Relaxed surfaces of NbBiZr2O8 (P-1)

Miller indices refer to the conventional cell with roughly a = 5.2 Å, b = 7.5 Å, c = 7.6 Å, alpha = 93.3°, beta = 87.9°, gamma = 96.4°. A slab's termination, or an adsorbate's site, needn't be the most stable one. Unless it was free, the lattice is the bulk crystal's, which may come from another functional.

A (001) slab (4 Bi, 4 Nb, 32 O and 8 Zr atoms), relaxed in r2SCAN+rVV10:
48
Lattice="5.2406 0 0 -0.8041 7.5176 0 0 0 31.3312" pbc="T T F"
O 0.65 2.043 7.526
O 2.697 0.637 9.113
Nb 1.216 2.007 9.134
O 2.184 3.761 9.23
Bi 0.887 6.163 9.195
O 0.303 0.172 9.786
O 4.834 2.548 10.233
Zr 3.457 3.983 10.743
O 2.399 6.074 10.764
Zr 3.899 0.598 10.925
O -0.122 5.264 11.002
O 2.456 2.099 11.253
O 5.113 0.927 12.587
O 2.586 4.182 12.575
Zr 1.063 5.624 12.696
O 2.549 0.072 12.87
Zr 1.482 2.135 13.065
O 0.111 3.688 13.287
O -0.497 5.983 14.007
O 3.128 2.414 14.353
Nb 3.765 4.249 14.435
Bi 4.133 0.24 14.509
O 2.241 5.422 14.649
O 0.759 1.564 15.106
O 4.313 4.242 16.225
O 2.83 0.384 16.683
Bi 0.939 5.566 16.822
Nb 1.307 1.557 16.896
O 1.944 3.392 16.978
O -0.476 7.341 17.324
O 4.96 2.118 18.044
Zr 3.59 3.671 18.266
O 2.523 5.734 18.461
Zr 4.009 0.182 18.635
O -0.041 4.878 18.745
O 2.486 1.624 18.756
O 2.616 3.707 20.078
O -0.046 0.542 20.329
Zr 1.173 5.208 20.407
Zr 1.615 1.823 20.588
O 1.869 7.249 20.568
O 0.238 3.258 21.098
O -0.471 5.633 21.545
O 2.888 2.045 22.101
Bi 3.38 7.16 22.136
Nb 3.856 3.799 22.198
O 2.374 5.169 22.218
O 4.422 3.763 23.805

A (001) slab with CO added as an adsorbate (8 Bi, 1 C, 8 Nb, 65 O and 16 Zr atoms), relaxed in r2SCAN+rVV10 with the first 48 atoms held:
98
Lattice="4.4365 7.5176 0 -6.0447 7.5176 0 0 0 31.3312" pbc="T T F"
O 0.65 2.043 6.276
O -0.154 9.56 6.276
Bi -4.353 6.163 7.945
Bi 0.887 6.163 7.945
O -3.347 8.155 7.863
O 1.893 8.155 7.863
Nb -4.829 9.525 7.884
Nb 0.412 9.525 7.884
O 2.184 3.761 7.98
O 1.38 11.279 7.98
O -5.742 7.69 8.536
O -0.502 7.69 8.536
O -0.407 2.548 8.983
O -1.211 10.066 8.983
Zr -1.784 3.983 9.493
O -2.842 6.074 9.514
O 2.399 6.074 9.514
Zr -2.588 11.501 9.493
Zr -2.146 8.116 9.675
Zr 3.095 8.116 9.675
O -0.122 5.264 9.752
O -0.927 12.782 9.752
O -3.589 9.617 10.003
O 1.652 9.617 10.003
O -0.127 0.927 11.337
O -2.655 4.182 11.325
O -0.931 8.445 11.337
O -3.459 11.7 11.325
Zr -4.177 5.624 11.446
Zr 1.063 5.624 11.446
O -3.496 7.59 11.62
O 1.745 7.59 11.62
Zr -4.562 9.653 11.815
Zr 0.678 9.653 11.815
O 0.111 3.688 12.037
O -0.693 11.205 12.037
O -0.497 5.983 12.757
O -1.301 13.5 12.757
O -2.917 9.931 13.103
O 2.324 9.931 13.103
Nb -1.476 4.249 13.185
Nb -2.28 11.767 13.185
Bi -1.911 7.758 13.259
Bi 3.329 7.758 13.259
O -2.999 5.422 13.399
O 2.241 5.422 13.399
O 0.759 1.564 13.856
O -0.045 9.082 13.856
O -0.929 4.249 14.974
O -1.728 11.763 14.974
O -3.209 7.913 15.44
O 2.02 7.902 15.432
Bi -4.305 5.568 15.574
Bi 0.937 5.571 15.57
Nb -4.739 9.078 15.648
Nb 0.498 9.077 15.647
O 1.946 3.392 15.729
O 1.133 10.916 15.725
O -5.718 7.341 16.073
O -0.479 7.347 16.082
O -0.293 2.119 16.773
O -1.091 9.641 16.799
Zr -1.65 3.673 17.007
Zr -2.456 11.195 17.017
O -2.724 5.746 17.223
O 2.528 5.732 17.204
Zr -2.045 7.712 17.391
Zr 3.203 7.707 17.379
O -0.038 4.876 17.487
O -3.586 9.132 17.525
O 1.682 9.157 17.496
O -0.842 12.4 17.498
O -2.599 3.714 18.83
O -3.418 11.22 18.827
O -0.05 0.557 19.076
Zr 1.189 5.207 19.142
O -0.847 8.078 19.084
Zr -4.049 5.217 19.154
O -3.359 7.259 19.34
O 1.859 7.255 19.284
Zr 0.818 9.35 19.329
Zr -4.412 9.335 19.382
O 0.255 3.265 19.843
O -0.527 10.806 19.85
O -0.458 5.635 20.284
O -1.251 13.185 20.302
O -3.035 9.581 20.821
O 2.101 9.559 20.84
Nb -1.373 3.803 20.933
Bi -1.83 7.166 20.888
Bi 3.366 7.188 20.869
Nb -2.148 11.362 20.947
O -2.846 5.169 20.972
O 2.38 5.162 20.951
C -5.019 8.903 22.328
O -0.793 3.745 22.54
O -1.614 11.33 22.568
O -4.677 9.058 23.388

A (001) slab with CO added as an adsorbate (8 Bi, 1 C, 8 Nb, 65 O and 16 Zr atoms), relaxed in r2SCAN+rVV10 with the first 48 atoms held:
98
Lattice="4.4365 7.5176 0 -6.0447 7.5176 0 0 0 31.3312" pbc="T T F"
O 0.65 2.043 6.276
O -0.154 9.56 6.276
Bi -4.353 6.163 7.945
Bi 0.887 6.163 7.945
O -3.347 8.155 7.863
O 1.893 8.155 7.863
Nb -4.829 9.525 7.884
Nb 0.412 9.525 7.884
O 2.184 3.761 7.98
O 1.38 11.279 7.98
O -5.742 7.69 8.536
O -0.502 7.69 8.536
O -0.407 2.548 8.983
O -1.211 10.066 8.983
Zr -1.784 3.983 9.493
O -2.842 6.074 9.514
O 2.399 6.074 9.514
Zr -2.588 11.501 9.493
Zr -2.146 8.116 9.675
Zr 3.095 8.116 9.675
O -0.122 5.264 9.752
O -0.927 12.782 9.752
O -3.589 9.617 10.003
O 1.652 9.617 10.003
O -0.127 0.927 11.337
O -2.655 4.182 11.325
O -0.931 8.445 11.337
O -3.459 11.7 11.325
Zr -4.177 5.624 11.446
Zr 1.063 5.624 11.446
O -3.496 7.59 11.62
O 1.745 7.59 11.62
Zr -4.562 9.653 11.815
Zr 0.678 9.653 11.815
O 0.111 3.688 12.037
O -0.693 11.205 12.037
O -0.497 5.983 12.757
O -1.301 13.5 12.757
O -2.917 9.931 13.103
O 2.324 9.931 13.103
Nb -1.476 4.249 13.185
Nb -2.28 11.767 13.185
Bi -1.911 7.758 13.259
Bi 3.329 7.758 13.259
O -2.999 5.422 13.399
O 2.241 5.422 13.399
O 0.759 1.564 13.856
O -0.045 9.082 13.856
O -0.924 4.265 14.971
O -1.711 11.767 14.975
O 1.998 7.883 15.438
O -3.21 7.91 15.478
Bi -4.305 5.589 15.591
Bi 0.926 5.569 15.571
Nb 0.49 9.096 15.647
O 1.952 3.382 15.715
Nb -4.753 9.068 15.658
O 1.133 10.935 15.69
O -5.731 7.327 16.065
O -0.472 7.359 16.131
O -0.323 2.108 16.718
O -1.099 9.654 16.77
Zr -1.634 3.678 16.982
Zr -2.451 11.191 16.989
O 2.58 5.656 17.175
O -2.705 5.751 17.26
Zr -2.053 7.75 17.429
Zr 3.127 7.698 17.35
O 0.015 4.841 17.48
O 1.683 9.253 17.451
O -0.813 12.396 17.531
O -3.606 9.186 17.569
O -2.52 3.714 18.847
O -0.077 0.583 18.976
O 1.71 7.299 19.017
O -3.144 11.248 18.972
Zr -3.943 5.191 19.123
Zr 1.266 5.319 19.108
O -0.897 8.184 19.12
Zr 0.868 9.308 19.31
O -3.326 7.252 19.363
Zr -4.47 9.284 19.463
O 0.347 3.294 19.777
O -0.481 10.851 19.835
O -0.428 5.647 20.2
O -1.116 13.253 20.479
Nb -2.163 11.685 20.698
O 2.236 9.532 20.799
Nb -1.268 3.8 20.895
O 2.35 5.13 20.937
Bi -1.792 7.102 20.927
O -2.781 5.132 20.982
O -3.045 9.651 21.045
Bi 3.952 7.789 21.125
C -2.685 9.734 22.368
O -0.686 3.792 22.501
O -2.044 10.873 22.54
O -2.866 8.848 23.157

A (001) slab (8 Bi, 8 Nb, 64 O and 16 Zr atoms), relaxed in HSE06+D4 with the first 48 atoms held:
96
Lattice="4.4365 7.5176 0 -6.0447 7.5176 0 0 0 31.3312" pbc="T T F"
O 0.65 2.043 6.276
O -0.154 9.56 6.276
Bi -4.353 6.163 7.945
Bi 0.887 6.163 7.945
O -3.347 8.155 7.863
O 1.893 8.155 7.863
Nb -4.829 9.525 7.884
Nb 0.412 9.525 7.884
O 2.184 3.761 7.98
O 1.38 11.279 7.98
O -5.742 7.69 8.536
O -0.502 7.69 8.536
O -0.407 2.548 8.983
O -1.211 10.066 8.983
Zr -1.784 3.983 9.493
O -2.842 6.074 9.514
O 2.399 6.074 9.514
Zr -2.588 11.501 9.493
Zr -2.146 8.116 9.675
Zr 3.095 8.116 9.675
O -0.122 5.264 9.752
O -0.927 12.782 9.752
O -3.589 9.617 10.003
O 1.652 9.617 10.003
O -0.127 0.927 11.337
O -2.655 4.182 11.325
O -0.931 8.445 11.337
O -3.459 11.7 11.325
Zr -4.177 5.624 11.446
Zr 1.063 5.624 11.446
O -3.496 7.59 11.62
O 1.745 7.59 11.62
Zr -4.562 9.653 11.815
Zr 0.678 9.653 11.815
O 0.111 3.688 12.037
O -0.693 11.205 12.037
O -0.497 5.983 12.757
O -1.301 13.5 12.757
O -2.917 9.931 13.103
O 2.324 9.931 13.103
Nb -1.476 4.249 13.185
Nb -2.28 11.767 13.185
Bi -1.911 7.758 13.259
Bi 3.329 7.758 13.259
O -2.999 5.422 13.399
O 2.241 5.422 13.399
O 0.759 1.564 13.856
O -0.045 9.082 13.856
O -0.936 4.242 14.954
O -1.74 11.76 14.954
O -3.228 7.899 15.417
O 2.013 7.899 15.417
Bi -4.303 5.563 15.564
Bi 0.938 5.563 15.564
Nb -4.738 9.071 15.628
Nb 0.503 9.071 15.628
O 1.945 3.376 15.713
O 1.141 10.894 15.713
O -5.71 7.348 16.06
O -0.469 7.348 16.06
O -0.292 2.113 16.746
O -1.096 9.63 16.746
Zr -1.65 3.663 16.973
Zr -2.454 11.181 16.973
O -2.718 5.736 17.167
O 2.523 5.736 17.167
Zr -2.04 7.705 17.34
Zr 3.201 7.705 17.34
O -0.042 4.866 17.455
O -3.554 9.141 17.472
O 1.687 9.141 17.472
O -0.846 12.384 17.455
O -2.634 3.705 18.765
O -3.438 11.222 18.765
O -0.038 0.544 19.025
O -0.842 8.062 19.025
Zr -4.059 5.203 19.103
Zr 1.181 5.203 19.103
O -3.359 7.242 19.255
O 1.881 7.242 19.255
Zr -4.428 9.348 19.286
Zr 0.812 9.348 19.286
O 0.244 3.258 19.789
O -0.56 10.776 19.789
O -0.459 5.625 20.233
O -1.263 13.143 20.233
Bi -1.847 7.149 20.803
Bi 3.394 7.149 20.803
O -3.153 9.577 20.775
O 2.088 9.577 20.775
Nb -1.376 3.797 20.873
O -2.848 5.165 20.885
O 2.393 5.165 20.885
Nb -2.18 11.315 20.873
O -0.826 3.758 22.47
O -1.63 11.276 22.47

A (001) slab with CO added as an adsorbate (8 Bi, 1 C, 8 Nb, 65 O and 16 Zr atoms), relaxed in HSE06+D4 with the first 48 atoms held:
98
Lattice="4.4365 7.5176 0 -6.0447 7.5176 0 0 0 31.3312" pbc="T T F"
O 0.65 2.043 6.276
O -0.154 9.56 6.276
Bi -4.353 6.163 7.945
Bi 0.887 6.163 7.945
O -3.347 8.155 7.863
O 1.893 8.155 7.863
Nb -4.829 9.525 7.884
Nb 0.412 9.525 7.884
O 2.184 3.761 7.98
O 1.38 11.279 7.98
O -5.742 7.69 8.536
O -0.502 7.69 8.536
O -0.407 2.548 8.983
O -1.211 10.066 8.983
Zr -1.784 3.983 9.493
O -2.842 6.074 9.514
O 2.399 6.074 9.514
Zr -2.588 11.501 9.493
Zr -2.146 8.116 9.675
Zr 3.095 8.116 9.675
O -0.122 5.264 9.752
O -0.927 12.782 9.752
O -3.589 9.617 10.003
O 1.652 9.617 10.003
O -0.127 0.927 11.337
O -2.655 4.182 11.325
O -0.931 8.445 11.337
O -3.459 11.7 11.325
Zr -4.177 5.624 11.446
Zr 1.063 5.624 11.446
O -3.496 7.59 11.62
O 1.745 7.59 11.62
Zr -4.562 9.653 11.815
Zr 0.678 9.653 11.815
O 0.111 3.688 12.037
O -0.693 11.205 12.037
O -0.497 5.983 12.757
O -1.301 13.5 12.757
O -2.917 9.931 13.103
O 2.324 9.931 13.103
Nb -1.476 4.249 13.185
Nb -2.28 11.767 13.185
Bi -1.911 7.758 13.259
Bi 3.329 7.758 13.259
O -2.999 5.422 13.399
O 2.241 5.422 13.399
O 0.759 1.564 13.856
O -0.045 9.082 13.856
O -0.944 4.242 14.956
O -1.745 11.759 14.955
O -3.231 7.9 15.422
O 2.004 7.896 15.421
Bi -4.31 5.566 15.567
Bi 0.932 5.566 15.565
Nb -4.744 9.072 15.632
Nb 0.495 9.073 15.631
O 1.936 3.377 15.718
O 1.128 10.899 15.716
O -5.716 7.347 16.062
O -0.477 7.35 16.065
O -0.304 2.111 16.739
O -1.105 9.632 16.749
Zr -1.653 3.664 16.972
Zr -2.46 11.185 16.975
O -2.727 5.741 17.177
O 2.523 5.732 17.162
Zr -2.049 7.708 17.344
Zr 3.192 7.706 17.34
O -0.046 4.864 17.456
O -3.572 9.134 17.481
O 1.681 9.15 17.469
O -0.85 12.385 17.46
O -2.625 3.709 18.771
O -3.441 11.219 18.765
O -0.045 0.553 19.028
O -0.847 8.069 19.03
Zr -4.058 5.206 19.106
Zr 1.183 5.203 19.103
O 1.869 7.243 19.234
O -3.36 7.247 19.268
Zr -4.425 9.345 19.308
Zr 0.809 9.351 19.283
O 0.247 3.259 19.796
O -0.546 10.791 19.791
O -0.461 5.625 20.233
O -1.259 13.161 20.24
Bi -1.842 7.15 20.806
Bi 3.381 7.165 20.799
O -3.1 9.585 20.761
O 2.09 9.572 20.772
Nb -1.379 3.798 20.868
O -2.846 5.166 20.891
O 2.386 5.157 20.878
Nb -2.168 11.338 20.874
O -0.827 3.748 22.47
O -1.637 11.3 22.48
C -5.053 8.889 22.655
O -4.631 9.2 23.643
